Relaxed crystal structures

Nb5Ni4P4 (I4/m), relaxed in PBE:
{"group": "I4/m", "cell": {"a": 9.979, "c": 3.53}, "sites": [["Nb", "2a", 0, 0, 0], ["Nb", "8h", 0.3053, 0.3694, 0], ["Ni", "8h", 0.89, 0.4147, 0], ["P", "8h", 0.0556, 0.259, 0]]}

Nb4Ni6Sn5 (I-4), relaxed in PBE:
{"group": "I-4", "cell": {"a": 9.482, "c": 6.06}, "sites": [["Nb", "8g", 0.2028, 0.3976, 0.0027], ["Sn", "2b", 0, 0, 0.5], ["Sn", "8g", 0.2222, 0.4093, 0.4898], ["Ni", "8g", 0.2174, 0.8978, 0.2727], ["Ni", "2c", 0, 0.5, 0.25], ["Ni", "2d", 0, 0.5, 0.75]]}

Nb3Ni5Sb5 (C2), relaxed in PBE:
{"group": "C2", "cell": {"a": 13.132, "b": 5.988, "c": 9.311, "beta": 134.75}, "sites": [["Nb", "2a", 0, 0, 0], ["Nb", "4c", 0.3995, -0.0071, 0.2021], ["Sb", "2a", 0, 0.5009, 0], ["Sb", "4c", 0.4023, 0.4922, 0.224], ["Sb", "4c", 0.7924, 0.4878, 0.4068], ["Ni", "2b", 0, 0.7111, 0.5], ["Ni", "4c", 0.4161, 0.742, 0.719], ["Ni", "4c", 0.806, 0.7582, 0.9146]]}

Nb3Ni5Sb5 (I-4m2), relaxed in PBE:
{"group": "I-4m2", "cell": {"a": 4.259, "c": 29.017}, "sites": [["Nb", "2a", 0, 0, 0], ["Nb", "4e", 0, 0, 0.1975], ["Sb", "2b", 0, 0, 0.5], ["Sb", "4e", 0, 0, 0.099], ["Sb", "4e", 0, 0, 0.3025], ["Ni", "2c", 0, 0.5, 0.25], ["Ni", "4f", 0, 0.5, 0.0471], ["Ni", "4f", 0, 0.5, 0.6535]]}

Nb3Ni5Sb5 (Imm2), relaxed in PBE:
{"group": "Imm2", "cell": {"a": 4.2, "b": 21.054, "c": 5.901}, "sites": [["Nb", "2a", 0, 0, 0], ["Nb", "4d", 0, 0.2005, -0.015], ["Sb", "2a", 0, 0, 0.4991], ["Sb", "4d", 0, 0.1902, 0.4829], ["Sb", "4d", 0, 0.3994, 0.4982], ["Ni", "2b", 0, 0.5, 0.7304], ["Ni", "4d", 0, 0.2938, 0.7245], ["Ni", "4d", 0, 0.1001, 0.7648]]}

Nb4Ni6Sn5 (I-4), relaxed in PBE:
{"group": "I-4", "cell": {"a": 9.425, "c": 5.994}, "sites": [["Nb", "8g", 0.1984, 0.4026, -0.0051], ["Sn", "2b", 0, 0, 0.5], ["Sn", "8g", 0.219, 0.4087, 0.4931], ["Ni", "8g", 0.2123, 0.8942, 0.2717], ["Ni", "2c", 0, 0.5, 0.25], ["Ni", "2a", 0, 0, 0]]}

Ni2NbGa (Fm-3m), relaxed in PBE:
{"group": "Fm-3m", "cell": {"a": 5.989}, "sites": [["Nb", "4a", 0, 0, 0], ["Ga", "4b", 0.5, 0.5, 0.5], ["Ni", "8c", 0.25, 0.25, 0.25]]}

NbNiGa (F-43m), relaxed in PBE:
{"group": "F-43m", "cell": {"a": 5.753}, "sites": [["Nb", "4a", 0, 0, 0], ["Ga", "4b", 0.5, 0.5, 0.5], ["Ni", "4c", 0.25, 0.25, 0.25]]}

NbNiAl (F-43m), relaxed in PBE:
{"group": "F-43m", "cell": {"a": 5.777}, "sites": [["Nb", "4a", 0, 0, 0], ["Al", "4b", 0.5, 0.5, 0.5], ["Ni", "4c", 0.25, 0.25, 0.25]]}

Nb4Ni5Ga4 (P-43m), relaxed in PBE:
{"group": "P-43m", "cell": {"a": 5.823}, "sites": [["Nb", "4e", 0.2566, 0.2566, 0.2566], ["Ga", "4e", 0.7487, 0.7487, 0.7487], ["Ni", "3d", 0.5, 0, 0], ["Ni", "1b", 0.5, 0.5, 0.5], ["Ni", "1a", 0, 0, 0]]}

Nb6Ni7Ga6 (P-4m2), relaxed in PBE:
{"group": "P-4m2", "cell": {"a": 4.077, "c": 17.569}, "sites": [["Nb", "2g", 0, 0.5, 0.093], ["Nb", "2g", 0, 0.5, 0.7454], ["Nb", "2g", 0, 0.5, 0.4185], ["Ga", "2g", 0, 0.5, 0.912], ["Ga", "2g", 0, 0.5, 0.2557], ["Ga", "2g", 0, 0.5, 0.582], ["Ni", "1a", 0, 0, 0], ["Ni", "1b", 0.5, 0.5, 0], ["Ni", "2f", 0.5, 0.5, 0.1742], ["Ni", "2e", 0, 0, 0.3366], ["Ni", "1c", 0.5, 0.5, 0.5]]}

Nb6Ni7Ga6 (P3m1), relaxed in PBE:
{"group": "P3m1", "cell": {"a": 4.099, "c": 20.103}, "sites": [["Ni", "1a", 0, 0, 0], ["Ga", "1b", "1/3", "2/3", 0.0378], ["Ni", "1c", "2/3", "1/3", 0.0789], ["Nb", "1a", 0, 0, 0.1262], ["Ga", "1c", "2/3", "1/3", 0.2053], ["Ni", "1a", 0, 0, 0.2487], ["Nb", "1b", "1/3", "2/3", 0.2885], ["Ga", "1a", 0, 0, 0.3718], ["Ni", "1b", "1/3", "2/3", 0.4121], ["Nb", "1c", "2/3", "1/3", 0.4531], ["Ga", "1b", "1/3", "2/3", 0.5357], ["Ni", "1c", "2/3", "1/3", 0.5765], ["Nb", "1a", 0, 0, 0.6173], ["Ga", "1c", "2/3", "1/3", 0.7001], ["Ni", "1a", 0, 0, 0.7403], ["Nb", "1b", "1/3", "2/3", 0.7817], ["Ga", "1a", 0, 0, 0.8633], ["Ni", "1b", "1/3", "2/3", 0.9056], ["Nb", "1c", "2/3", "1/3", 0.945]]}
